Relaxed structures: I-42m Cu2ZnGeS4(110) on Pnma Ca2Ge(011)

2 cells of Cu2ZnGeS4(110) on 1 of Ca2Ge(011), with [1-10] along [100]; the film is strained by +2.3% and −3.5% in the plane and +1.1% along its normal. The learned potential PET-MAD placed the film on the substrate, for up to three pairs of terminations. DFT then relaxed up to 6 Å on each side of the interface, with the rest of the substrate held and the rest of the film rigid, and the same atoms of each slab alone.

The interface (48 Ca, 24 Cu, 36 Ge, 48 S and 12 Zn atoms), relaxed in r2SCAN+rVV10:
168
Lattice="7.6155 0 0 0 10.2095 0 0 0 60.48" pbc="T T F"
Ca 3.221 3.78 6.538
Ca 0.574 8.887 6.545
Ca 6.296 1.536 7.241
Ca 5.124 6.643 7.24
Ge 1.701 1.372 7.488
Ge 2.105 6.477 7.487
Ge 5.499 4.047 8.621
Ge 5.92 9.154 8.624
Ca 0.832 4.005 8.67
Ca 2.976 9.109 8.666
Ca 3.775 2.023 9.896
Ca 0.034 7.133 9.9
Ca 0.181 0.772 10.375
Ca 3.627 5.876 10.373
Ca 6.441 3.888 11.517
Ca 4.983 8.993 11.517
Ge 1.877 3.675 11.631
Ge 1.931 8.78 11.631
Ge 5.685 1.345 12.88
Ge 5.738 6.449 12.88
Ca 2.633 1.132 12.994
Ca 1.175 6.237 12.994
Ca 3.948 4.218 14.076
Ca 7.475 9.322 14.076
Ca 0.141 3.081 14.686
Ca 3.667 8.185 14.686
Ca 4.983 1.061 15.768
Ca 6.441 6.166 15.768
Ge 1.931 0.849 15.882
Ge 1.877 5.954 15.882
Ge 5.685 3.623 17.131
Ge 5.738 8.728 17.131
Ca 2.633 3.411 17.245
Ca 1.175 8.515 17.245
Ca 7.475 1.391 18.327
Ca 3.948 6.496 18.327
Ca 3.667 0.254 18.937
Ca 0.141 5.359 18.937
Ca 4.983 3.339 20.019
Ca 6.441 8.444 20.019
Ge 1.931 3.127 20.133
Ge 1.877 8.232 20.133
Ge 5.738 0.796 21.382
Ge 5.685 5.901 21.382
Ca 1.175 0.584 21.496
Ca 2.633 5.689 21.496
Ca 7.475 3.669 22.578
Ca 3.948 8.774 22.578
Ca 3.667 2.532 23.187
Ca 0.141 7.637 23.187
Ca 6.441 0.513 24.27
Ca 4.983 5.617 24.27
Ge 1.877 0.3 24.383
Ge 1.931 5.405 24.383
Ge 5.738 3.075 25.633
Ge 5.685 8.179 25.633
Ca 1.144 2.862 25.661
Ca 2.652 7.954 25.704
Ca 3.871 0.896 26.817
Ca 7.47 5.925 26.927
Ca 3.51 4.795 27.408
Ca 0.211 9.837 27.398
Ge 1.929 2.525 28.446
Ca 6.565 2.64 28.43
Ge 1.875 7.595 28.55
Ca 4.841 7.921 28.527
Ge 5.794 5.213 29.46
Ge 5.604 0.248 29.965
Ca 2.617 9.976 30.161
Ca 4.026 2.837 30.715
Ca 0.873 4.297 30.702
Cu 2.609 6.85 30.721
Ca 7.357 7.712 30.813
S 4.845 6.46 31.255
Cu 6.637 1.821 31.489
S 1.354 1.594 31.606
Zn 5.178 0.086 32.6
S 6.768 3.724 32.895
Zn 1.792 6.109 32.865
S 3.107 9.094 32.967
S 3.154 3.972 33.116
Ge 5.044 5.131 33.159
S 7.158 9.065 33.198
Ge 1.33 0.228 33.365
S 5.095 1.36 34.911
Cu 6.967 2.679 34.929
S 5.104 6.517 34.919
Cu 3.207 7.789 34.861
Cu 3.237 2.649 34.974
Cu 6.967 7.769 35.021
S 1.274 6.588 35.09
S 1.288 1.496 35.163
Ge 5.086 0.158 36.809
S 7.073 3.926 36.83
S 3.281 8.999 36.818
S 3.163 3.926 36.861
Ge 1.318 5.218 36.863
Zn 5.116 5.221 36.886
S 6.907 9.033 36.883
Zn 1.295 0.035 36.959
S 5.1 1.435 38.686
Cu 3.197 2.667 38.745
Cu 7.005 2.668 38.744
S 1.293 6.54 38.686
Cu 3.198 7.772 38.744
Cu 7.005 7.772 38.745
S 1.293 1.433 38.803
S 5.101 6.538 38.803
Ge 1.282 0.122 40.627
Zn 5.089 0.12 40.625
S 3.246 3.931 40.625
S 6.931 3.932 40.626
Zn 1.281 5.225 40.625
Ge 5.089 5.227 40.627
S 3.123 9.037 40.626
S 7.054 9.036 40.625
S 1.293 1.435 42.448
S 5.1 6.54 42.448
Cu 3.198 2.668 42.507
Cu 7.005 2.667 42.507
Cu 3.197 7.772 42.507
Cu 7.005 7.772 42.507
S 5.101 1.433 42.565
S 1.293 6.538 42.565
Zn 1.281 0.12 44.387
Ge 5.089 0.122 44.389
S 3.123 3.932 44.388
S 7.054 3.931 44.387
Ge 1.282 5.227 44.389
Zn 5.089 5.225 44.387
S 3.246 9.036 44.387
S 6.931 9.037 44.388
S 5.1 1.435 46.211
S 1.293 6.54 46.211
S 1.293 1.433 46.328
Cu 3.197 2.667 46.269
Cu 7.005 2.668 46.269
S 5.101 6.538 46.328
Cu 3.198 7.772 46.269
Cu 7.005 7.772 46.269
Zn 5.089 0.12 48.15
S 3.246 3.931 48.15
Zn 1.281 5.225 48.15
S 7.054 9.036 48.15
Ge 1.282 0.122 48.151
S 6.931 3.932 48.15
Ge 5.089 5.227 48.151
S 3.123 9.037 48.15
S 1.271 1.467 49.94
S 5.078 6.572 49.94
Cu 3.228 2.618 50
Cu 7.036 7.722 50
S 5.122 1.396 50.117
Cu 6.947 2.776 50.126
S 1.314 6.5 50.117
Cu 3.139 7.881 50.126
Zn 5.235 4.87 51.453
Zn 1.427 9.975 51.453
S 3.131 3.98 51.844
S 6.939 9.085 51.844
Ge 5.039 0.189 52.065
S 7.125 3.84 52.114
Ge 1.232 5.293 52.065
S 3.318 8.944 52.114
Cu 3.899 2.619 53.256
Cu 0.091 7.724 53.256
S 5.236 1.179 53.976
S 1.428 6.284 53.976

The strained slab of I-42m Cu2ZnGeS4(110) alone (24 Cu, 12 Ge, 48 S and 12 Zn atoms), relaxed in r2SCAN+rVV10:
96
Lattice="7.6155 0 0 0 10.2095 0 0 0 36" pbc="T T F"
S 1.427 1.171 6.522
S 5.234 6.276 6.523
Cu 0.086 2.613 7.247
Cu 3.894 7.718 7.247
Ge 1.215 0.185 8.43
S 3.296 3.836 8.38
Ge 5.023 5.29 8.43
S 7.103 8.941 8.38
S 6.927 3.983 8.643
S 3.119 9.088 8.643
Zn 1.41 4.866 9.058
Zn 5.217 9.97 9.057
S 1.295 1.386 10.377
Cu 3.136 2.738 10.352
S 5.103 6.491 10.377
Cu 6.944 7.843 10.352
Cu 7.031 2.643 10.485
Cu 3.223 7.748 10.485
S 5.081 1.464 10.575
S 1.273 6.569 10.575
Zn 1.274 0.117 12.335
S 3.114 3.906 12.324
Zn 5.082 5.222 12.335
S 6.922 9.011 12.324
Ge 5.09 0.119 12.386
S 7.06 3.925 12.363
Ge 1.282 5.224 12.386
S 3.252 9.03 12.363
S 5.095 1.438 14.183
Cu 3.192 2.671 14.241
Cu 7 2.671 14.241
S 1.288 6.543 14.183
Cu 3.193 7.776 14.241
Cu 6.999 7.775 14.241
S 1.288 1.437 14.3
S 5.096 6.541 14.3
Ge 1.277 0.125 16.123
Zn 5.084 0.123 16.122
S 3.241 3.934 16.122
S 6.926 3.935 16.122
Zn 1.276 5.228 16.122
Ge 5.084 5.23 16.123
S 3.118 9.04 16.122
S 7.049 9.039 16.122
S 1.288 1.438 17.945
S 5.095 6.543 17.945
Cu 3.193 2.671 18.003
Cu 6.999 2.671 18.003
Cu 3.192 7.775 18.003
Cu 7 7.776 18.003
S 5.096 1.437 18.062
S 1.288 6.541 18.062
Zn 1.276 0.123 19.884
Ge 5.084 0.125 19.885
S 3.118 3.935 19.885
S 7.049 3.934 19.884
Ge 1.277 5.23 19.885
Zn 5.084 5.228 19.884
S 3.241 9.039 19.884
S 6.926 9.04 19.885
S 5.095 1.438 21.707
S 1.288 6.543 21.707
S 1.288 1.437 21.824
Cu 3.192 2.671 21.766
Cu 7 2.671 21.765
S 5.096 6.541 21.824
Cu 3.193 7.776 21.765
Cu 6.999 7.775 21.766
Ge 1.277 0.125 23.648
Zn 5.084 0.123 23.646
S 3.241 3.934 23.646
S 6.926 3.935 23.647
Zn 1.276 5.228 23.646
Ge 5.084 5.23 23.648
S 3.118 9.04 23.647
S 7.049 9.039 23.646
S 1.266 1.471 25.437
S 5.073 6.575 25.437
Cu 3.223 2.621 25.497
Cu 7.031 7.726 25.497
S 5.117 1.399 25.614
Cu 6.942 2.779 25.623
S 1.309 6.504 25.614
Cu 3.134 7.884 25.623
Zn 5.23 4.873 26.949
Zn 1.422 9.978 26.949
S 3.126 3.983 27.34
S 6.934 9.088 27.34
Ge 5.034 0.192 27.562
S 7.12 3.843 27.611
Ge 1.226 5.297 27.562
S 3.313 8.947 27.611
Cu 3.894 2.623 28.753
Cu 0.086 7.727 28.753
S 5.231 1.182 29.473
S 1.423 6.287 29.473
